Relaxed structures from a DFT study of gaseous SiOFBr; name: bromofluorooxosilicon

They can include metastable forms and fragments. An ion may have rearranged or come apart. Learned potentials proposed many of the starting structures.

The neutral form of SiOFBr (1 Br, 1 F, 1 O and 1 Si atoms, singlet), relaxed in ωB97X-D3(BJ):
4
pbc="F F F"
Si -0.125 -0.109 -0.135
O -0.632 -1.438 -0.624
F -0.536 1.307 -0.687
Br 1.293 0.24 1.446

The cation of SiOFBr (1 Br, 1 F, 1 O and 1 Si atoms, charge +1, doublet), relaxed in ωB97X-D3(BJ):
4
pbc="F F F"
Si -0.058 0.032 -0.082
O -0.541 -1.405 -0.642
F -0.554 1.252 -0.873
Br 1.153 0.121 1.598

The anion of SiOFBr (1 Br, 1 F, 1 O and 1 Si atoms, charge -1, doublet), relaxed in ωB97X-D3(BJ):
4
pbc="F F F"
Si -0.458 -0.206 0.069
O -0.282 -1.321 -0.985
F -0.704 1.319 -0.489
Br 1.443 0.209 1.405
